Computed properties of Zr4P2Se3S (Pm)

Zr4P2Se3S was derived from Zr2PS2 (R-3m; itself a constructed crystal) by replacing 75% of the S by Se in an ordered pattern.

Structure relaxed by r2SCAN+D3(BJ) in a DFT program. Relaxed separately: rVV10.

Computing times, on virtual CPUs of a shared AMD EPYC server
Method | k-points | One run
r2SCAN+D3(BJ) | 8×5×4 | 2.4 min on 1 CPU
rVV10 | 8×5×4 | 87 s on 1 CPU
HSE03+SOC | 8×5×4 | 8.6 min on 16 CPUs
One run is the wall time to compute the 10-atom cell from scratch, at fixed geometry with those k-points, plus any analysis of its bands, orbitals and charges, which differs between methods.

The formation energy's elemental references include orthorhombic P and the S8 molecule. The density of states is a broadened average over interpolated bands, and can be 20% or more from the value at the Fermi level itself.

The crystal is monoclinic (Pm). Its primitive cell in POSCAR format:
Zr4P2Se3S
1.0
-1.8581 -3.2184 0
-5.5711 3.2165 -0.004
1.8523 -1.0694 -9.1664
P Se S Zr
2 3 1 4
Direct
0 0 0.9993
0.5 0.4989 0.9974
0 0.7793 0.3415
0.5 0.2804 0.3404
0 0.2196 0.6562
0.5 0.7246 0.6738
0.5 0.1068 0.8313
0 0.614 0.83
0.5 0.8877 0.1653
0 0.3886 0.1649

Property | Method and value
Formation energy (eV/atom) | r2SCAN+D3(BJ) gives −1.619, rVV10 gives −1.380
Volume per atom (Å³) | r2SCAN+D3(BJ) gives 21.92, rVV10 gives 22.51
Bulk modulus (GPa) | rVV10 gives 51
Density of states within 0.4 eV of E_F (states/eV per atom) | r2SCAN+D3(BJ) gives 0.31, rVV10 gives 0.34
Shear modulus (GPa) | rVV10 gives 30

It has no band gap in r2SCAN+D3(BJ), and the states at the Fermi level are mainly Zr d. It has none in HSE03+SOC either.

At 0 K, r2SCAN+D3(BJ) finds no imaginary vibration at the zone centre.